Relaxed surfaces of Te2Si3O12 (R-3)

Miller indices refer to the conventional cell with roughly a = 8.3 Å, c = 21.8 Å. A slab's termination, or an adsorbate's site, needn't be the most stable one. Unless it was free, the lattice is the bulk crystal's, which may come from another functional.

A (10-14) slab (72 O, 18 Si and 12 Te atoms), relaxed in r2SCAN:
102
Lattice="8.3956 0 0 0 12.1802 0 0 0 27.2832" pbc="T T F"
Te 0.391 11.188 7.42
O 1.392 0.78 7.488
Te 8.091 5.142 7.451
O 6.919 6.851 7.465
O 7.643 9.481 7.545
O 0.942 3.466 7.589
O 1.946 10.232 7.996
O 6.555 4.202 8.073
Si 1.704 2.187 8.234
O 3.427 2.171 8.168
Si 6.787 8.286 8.221
O 5.257 9.075 8.307
O 3.981 8.471 8.796
O 0.725 5.817 8.903
O 7.805 11.82 8.918
O 4.116 3.191 8.969
Si 5.711 3.539 9.324
Si 2.775 9.567 9.257
O 7.405 7.931 9.691
O 1.247 2.082 9.804
O 6.752 2.43 9.947
O 1.686 8.751 10.144
O 3.374 10.834 10.057
O 5.392 4.766 10.356
Si 1.125 5.463 10.454
Si 7.334 11.614 10.466
O 2.71 5.142 10.572
O 5.728 11.764 10.594
O 0.117 4.281 10.921
O 7.862 10.208 11.018
Te 8.326 2.409 11.126
Te 0.062 8.423 11.159
O 8.086 0.558 11.368
O 0.779 6.707 11.41
O 3.459 0.736 11.557
O 4.494 6.923 11.671
O 4.943 9.44 11.745
Te 4.267 11.213 11.676
Te 4.178 5.057 11.791
O 3.939 3.178 11.978
O 6.997 7.826 12.183
O 1.383 2.354 12.367
Si 5.427 8.044 12.409
Si 2.961 1.98 12.472
O 7.145 2.698 12.563
O 2.762 10.676 12.682
O 0.79 8.921 12.799
O 5.632 4.921 13.008
O 3.016 5.365 13.248
O 5.234 11.735 13.224
Si 6.484 3.695 13.646
Si 1.911 9.698 13.637
O 5.38 8.028 14.035
O 3.162 1.658 14.059
O 2.763 8.472 14.275
O 7.606 4.472 14.484
O 5.633 2.717 14.601
O 1.251 10.694 14.72
Si 5.434 11.413 14.811
Si 2.968 5.348 14.874
O 7.013 11.039 14.916
O 1.398 5.567 15.1
O 4.456 10.215 15.305
O 3.452 3.953 15.538
Te 4.217 8.336 15.492
Te 4.129 2.18 15.607
O 3.901 6.47 15.612
O 4.937 0.477 15.726
O 0.309 0.655 15.915
O 7.617 6.686 15.873
Te 8.334 4.97 16.124
Te 0.069 10.984 16.157
O 0.534 3.185 16.265
O 8.279 9.112 16.362
O 2.668 1.629 16.69
O 5.686 8.251 16.712
Si 1.061 1.779 16.817
Si 7.271 7.93 16.829
O 3.004 8.627 16.927
O 6.71 4.642 17.14
O 5.022 2.559 17.226
O 1.644 10.963 17.336
O 7.148 11.311 17.479
O 0.991 5.462 17.592
Si 5.621 3.826 18.026
Si 2.684 9.854 17.959
O 4.28 10.201 18.315
O 0.591 1.573 18.366
O 7.671 7.576 18.38
O 4.415 4.922 18.487
O 3.139 4.318 18.977
Si 6.691 11.206 19.049
Si 1.609 5.107 19.063
O 4.969 11.222 19.115
O 1.84 9.191 19.21
O 6.45 3.161 19.287
O 0.752 3.911 19.738
O 7.453 9.926 19.694
O 7.003 0.433 19.796
O 1.476 6.542 19.819
Te 0.304 8.251 19.832
Te 8.005 2.205 19.863

A (01-15) slab (72 O, 18 Si and 12 Te atoms), relaxed in r2SCAN with the first 38 atoms held:
102
Lattice="8.3956 0 0 4.1978 14.1853 0 0 0 25.4424" pbc="T T F"
O 4.924 6.544 10.683
O 1.241 3.218 10.753
O 6.962 2.933 10.927
O 9.966 7.967 10.91
Si 7.217 10.396 11.067
Si 5.376 2.867 11.285
O 2.627 5.296 11.443
O 5.632 10.33 11.426
O 11.352 10.045 11.599
O 7.669 6.718 11.669
O 8.588 1.096 12.044
Te 4.198 11.409 12.035
O 5.042 4.221 12.097
Si 10.769 8.627 12.143
O 5.076 1.592 12.219
Te 4.198 5.902 12.309
O 8.193 10.578 12.357
O 5.435 12.79 12.478
O 3.587 7.662 12.573
O 11.154 12.49 12.661
O 2.709 0.689 12.768
Si 1.195 0.168 12.928
Si 7.2 6.883 13.204
O 5.686 6.363 13.364
O 9.836 8.747 13.471
O 9.006 13.574 13.559
O 7.159 8.447 13.653
Te 4.198 1.149 13.823
O 4.401 10.659 13.775
O 3.32 5.46 13.913
O 3.354 2.831 14.035
Si 10.22 12.61 13.989
O 8.203 5.955 14.088
Te 8.396 9.827 14.097
O 0.726 0.333 14.462
O 9.637 11.192 14.533
O 5.768 1.756 14.689
O 6.962 10.907 14.706
O 9.579 9.267 6.056
O 6.951 1.242 6.208
O 1.127 0.531 7.021
Si 7.948 0.796 7.35
Si 9.093 9.487 7.531
O 7.664 10.505 7.574
O 3.272 1.676 7.907
O 7.262 13.245 7.978
O 11.714 13.536 8.036
O 4.414 6.851 8.077
Si 2.231 0.517 8.2
Te 4.27 3.335 8.247
O 9.105 8.113 8.4
O 7.954 2.077 8.48
O 9.88 10.706 8.453
Te 8.397 11.915 8.615
O 2.767 4.329 8.862
O 5.585 4.672 8.966
O 6.904 6.93 9.011
Si 5.426 6.266 9.162
O 9.594 13.036 9.505
Si 11.249 13.226 9.543
O 1.469 0.632 9.669
O 9.123 5.676 9.663
O 4.503 2.542 9.953
Te 8.403 7.384 10.02
Si 1.858 4.63 10.181
O 7.581 9.095 10.245
O 7.418 11.723 10.163
O 7.049 0.435 10.328
Te 8.377 1.807 10.32
O 3.807 12.112 10.273
Si 3.09 4.206 14.879
O 7.366 3.579 15.116
Si 5.394 10.694 15.071
O 1.54 4.235 15.324
O 11.059 13.192 15.263
O 3.42 0.527 15.436
O 2.808 8.405 15.73
Te 8.288 5.093 15.85
O 8.603 9.135 15.844
Si 6.691 2.318 15.872
O 5.062 12.047 15.947
O 4.22 4.524 15.981
O 5.202 9.403 15.989
Te 4.308 13.769 16.053
O 9.22 6.632 16.448
O 7.759 1.245 16.478
O 6.544 5.791 16.461
Si 9.736 8.148 16.482
Si 3.018 0.876 16.97
Si 5.046 5.442 17.026
O 1.584 0.109 17.169
O 5.865 2.632 17.217
O 2.955 2.533 17.281
O 4.383 6.902 17.341
Te 3.854 8.71 17.305
O 8.444 4.28 17.498
O 11.407 11.95 17.919
O 11.857 13.117 17.92
O 10.286 8.526 17.964
O 4.176 0.579 18.051
O 4.816 4.603 18.417
Te 4.487 2.64 18.484

A (11-26) slab (96 O, 24 Si and 16 Te atoms), relaxed in r2SCAN:
136
Lattice="12.1802 0 0 -5.787 13.3406 0 0 0 26.9015" pbc="T T F"
O -1.929 12.615 7.359
O 1.759 1.748 7.647
O 1.866 0.494 8.308
O 0.629 6.668 8.349
O -1.112 8.712 8.33
O 1.722 4.347 8.386
O 4.146 9.832 8.426
O 6.539 1.462 8.81
O 3.969 5.576 8.815
Si -2.476 12.983 8.78
Si 2.01 2.814 8.943
Te 8.435 6.208 8.896
Te 2.182 6.044 9.137
O -1.769 6.202 9.099
O 6.448 6.192 9.061
Si -0.699 7.416 9.114
O 3.606 2.697 9.171
O 2.612 7.835 9.437
Si 3.596 9.155 9.732
O -3.237 11.875 9.699
O 4.374 0.302 9.841
O 9.019 1.934 9.766
Te 11.049 2.088 9.776
Si 5.316 5.351 9.776
O 8.359 7.883 9.761
O 5.768 3.805 9.912
Si 7.687 1.066 9.985
Te 5.163 2.016 10.086
O 0.918 2.452 10.06
O 2.295 12.817 10.156
O 8.483 5.119 10.472
O -1.36 3.739 10.631
O 4.835 8.542 10.635
O 2.596 10.125 10.62
O -0.266 7.642 10.69
O 1.809 5.54 10.867
O 6.647 1.514 11.209
O 7.82 10.01 11.186
O -5.266 12.438 11.21
O 4.947 5.852 11.275
Si 8.136 8.434 11.279
O 11.03 1.093 11.362
Si 9.701 4.611 11.447
Te -3.573 11.695 11.549
O 4.464 11.842 11.533
O 4.212 2.309 11.703
O -1.825 10.994 11.706
Te 2.563 11.688 11.678
O 0.689 11.579 11.9
Si 5.583 12.948 11.947
O 2.747 0.116 12.043
O 6.933 7.613 12.029
O -2.673 8.248 12.123
O -1.655 5.792 12.165
Te 5.032 7.517 12.209
Si 2.034 6.128 12.41
O 3.112 7.338 12.422
Te -0.954 7.521 12.465
O 9.031 3.698 12.598
Si -0.514 10.78 12.634
O -0.171 9.207 12.746
Si 3.611 1.256 12.787
O 2.624 13.264 12.76
O 0.661 6.694 13.017
O 2.418 4.732 13.113
O 5.05 9.111 13.22
O 2.775 10.609 13.252
O -3.977 11.367 13.381
O 5.796 13.198 13.521
O 4.831 0.616 13.649
O 2.556 2.114 13.682
O 5.188 6.493 13.788
O 6.945 4.531 13.885
Si 3.995 9.969 14.114
O -0.805 11.301 14.141
O 7.777 2.018 14.156
Si 8.12 0.445 14.268
O -1.425 7.526 14.304
Te 8.56 3.703 14.437
O 4.494 3.886 14.479
Si 5.572 5.097 14.491
Te 2.574 3.707 14.692
O 9.261 5.433 14.736
O 10.279 2.976 14.779
O 0.673 3.612 14.873
O 4.859 11.109 14.858
Si -3.764 11.617 14.955
O 1.13 12.986 15.002
O 9.431 0.231 15.195
O 3.394 8.915 15.198
Te -0.744 12.877 15.224
O -2.645 12.723 15.369
Te 5.392 12.871 15.352
Si -2.095 6.614 15.455
O -3.424 10.132 15.539
Si -0.53 2.791 15.622
O 2.659 5.373 15.627
O -0.215 1.215 15.715
O 0.959 9.71 15.693
O -5.095 12.128 15.691
O 5.797 5.685 16.034
O 7.872 3.582 16.212
O 5.01 1.1 16.282
O 2.771 2.683 16.266
O -3.214 7.486 16.271
O -0.877 6.106 16.429
O -0.476 11.749 16.746
O 6.688 8.773 16.841
Te 2.443 9.209 16.816
Si -0.081 10.159 16.917
O 1.838 7.419 16.99
O -0.753 3.342 17.141
Si 2.29 5.874 17.125
Te -3.443 9.136 17.125
O -1.413 9.291 17.135
O 3.232 10.923 17.06
Si 4.01 2.069 17.169
O 5.056 12.691 17.202
O 4.994 3.39 17.465
O 4 8.528 17.73
Si 8.305 3.808 17.788
O 1.158 5.033 17.841
O 9.375 5.023 17.803
Te 5.424 5.181 17.765
Te -0.829 5.017 18.006
Si 5.596 8.41 17.959
O 3.637 5.648 18.087
O 1.067 9.763 18.091
Si 4.295 11.582 18.122
O 3.46 1.392 18.476
O 5.884 6.878 18.515
O 8.718 2.513 18.572
O 6.977 4.557 18.552
O 5.74 10.731 18.593
O 5.847 9.477 19.254
O 3.748 11.951 19.542
